Relaxed structures: R-3m BaGeF6(10-10) on I-43d Bi4Si3O12(100)

2 cells of BaGeF6(10-10) on 1 of Bi4Si3O12(100), with [1-213] along [001]; the film is strained by +2.6% and −0.4% in the plane and −0.1% along its normal. The learned potential PET-MAD placed the film on the substrate, for up to three pairs of terminations. DFT then relaxed up to 6 Å on each side of the interface, with the rest of the substrate held and the rest of the film rigid, and the same atoms of each slab alone.

The strained slab of R-3m BaGeF6(10-10) alone (18 Ba, 108 F and 18 Ge atoms), relaxed in r2SCAN+rVV10:
144
Lattice="10.2388 0 0 0 10.2388 0 0 0 33.6" pbc="T T F"
F 9.402 4.865 7.008
F 4.284 9.983 7.005
F 10.165 2.373 7.685
F 1.66 4.107 7.677
F 5.045 7.495 7.681
F 6.779 9.228 7.675
Ge 0.008 4.029 8.341
Ge 5.128 9.149 8.341
Ba 2.511 1.498 8.515
Ba 7.629 6.619 8.514
F 8.64 0.516 9.139
F 5.271 0.571 9.111
F 8.587 3.89 9.119
F 3.521 5.636 9.139
F 0.149 5.689 9.114
F 3.468 9.006 9.118
F 4.196 3.172 9.649
F 5.967 4.895 9.638
F 0.848 10.015 9.639
F 9.314 8.291 9.651
F 0.745 3.29 9.861
F 5.864 8.412 9.862
Ba 6.959 2.199 10.51
Ge 4.345 4.793 10.455
Ba 1.839 7.318 10.51
Ge 9.464 9.913 10.454
F 2.66 1.301 11.169
F 7.782 6.423 11.168
F 9.674 1.268 11.275
F 2.743 4.635 11.277
F 4.554 6.387 11.276
F 7.862 9.754 11.275
F 5.169 3.954 11.826
F 0.049 9.073 11.826
F 5.093 0.715 11.881
F 8.496 4.02 11.9
F 10.21 5.832 11.876
F 3.374 9.137 11.904
Ge 3.461 0.555 12.614
Ba 0.904 3.138 12.59
Ge 8.58 5.674 12.614
Ba 6.024 8.258 12.59
F 6.93 2.14 13.251
F 3.501 2.209 13.334
F 1.811 7.26 13.251
F 8.62 7.328 13.334
F 1.839 0.38 13.35
F 6.959 5.499 13.35
F 9.347 1.593 13.96
F 2.564 4.883 13.975
F 4.228 6.712 13.96
F 7.683 10.003 13.975
F 9.374 4.949 14.059
F 4.255 10.068 14.059
Ge 7.727 1.412 14.702
Ba 5.165 3.973 14.703
Ge 2.607 6.532 14.702
Ba 0.046 9.092 14.703
F 0.957 2.994 15.347
F 6.077 8.113 15.347
F 6.106 1.233 15.446
F 7.767 3.062 15.43
F 0.986 6.353 15.446
F 2.647 8.181 15.43
F 1.71 0.617 16.071
F 3.374 2.446 16.056
F 6.83 5.737 16.071
F 8.494 7.566 16.056
F 8.521 0.682 16.154
F 3.401 5.802 16.154
Ge 1.754 2.266 16.798
Ba 9.431 4.826 16.799
Ge 6.874 7.385 16.798
Ba 4.312 9.945 16.799
F 5.224 3.847 17.443
F 0.104 8.966 17.443
F 0.133 2.087 17.542
F 1.794 3.915 17.526
F 5.252 7.206 17.542
F 6.914 9.034 17.526
F 5.977 1.471 18.167
F 7.64 3.3 18.152
F 0.857 6.59 18.167
F 2.521 8.419 18.152
F 2.548 1.536 18.251
F 7.668 6.655 18.251
Ba 8.578 0.56 18.895
Ge 6.02 3.119 18.894
Ba 3.459 5.679 18.895
Ge 0.901 8.238 18.894
F 9.49 4.7 19.539
F 4.37 9.819 19.539
F 4.399 2.94 19.638
F 6.06 4.768 19.622
F 9.518 8.059 19.638
F 0.941 9.888 19.622
F 1.668 4.153 20.248
F 6.787 9.272 20.248
F 0.004 2.324 20.263
F 6.814 2.389 20.347
F 5.124 7.443 20.263
F 1.695 7.508 20.347
Ba 2.608 1.395 21.02
Ge 0.046 3.976 20.983
Ba 7.728 6.514 21.02
Ge 5.165 9.096 20.983
F 5.248 0.512 21.698
F 8.658 3.823 21.732
F 0.129 5.631 21.698
F 3.539 8.942 21.732
F 8.574 0.569 21.778
F 3.454 5.688 21.778
F 5.883 5.01 22.322
F 0.763 10.129 22.322
F 0.854 3.228 22.422
F 4.078 3.253 22.354
F 5.973 8.347 22.422
F 9.198 8.372 22.354
Ba 6.791 2.338 23.106
Ba 1.671 7.458 23.106
Ge 4.284 4.86 23.152
Ge 9.403 9.98 23.152
F 2.754 1.216 23.758
F 7.873 6.335 23.758
F 9.548 1.372 23.938
F 4.429 6.491 23.938
F 2.664 4.767 23.974
F 7.784 9.886 23.974
F 5.163 0.62 24.49
F 8.479 3.943 24.533
F 5.113 4.039 24.476
F 0.044 5.74 24.49
F 3.36 9.063 24.533
F 10.232 9.159 24.476
Ba 1.005 3.032 25.089
Ba 6.124 8.152 25.089
Ge 3.508 0.496 25.281
Ge 8.628 5.615 25.281
F 3.609 2.158 25.919
F 8.728 7.277 25.919
F 1.867 0.428 25.97
F 6.987 5.548 25.97
F 9.484 4.79 26.62
F 4.364 9.91 26.62
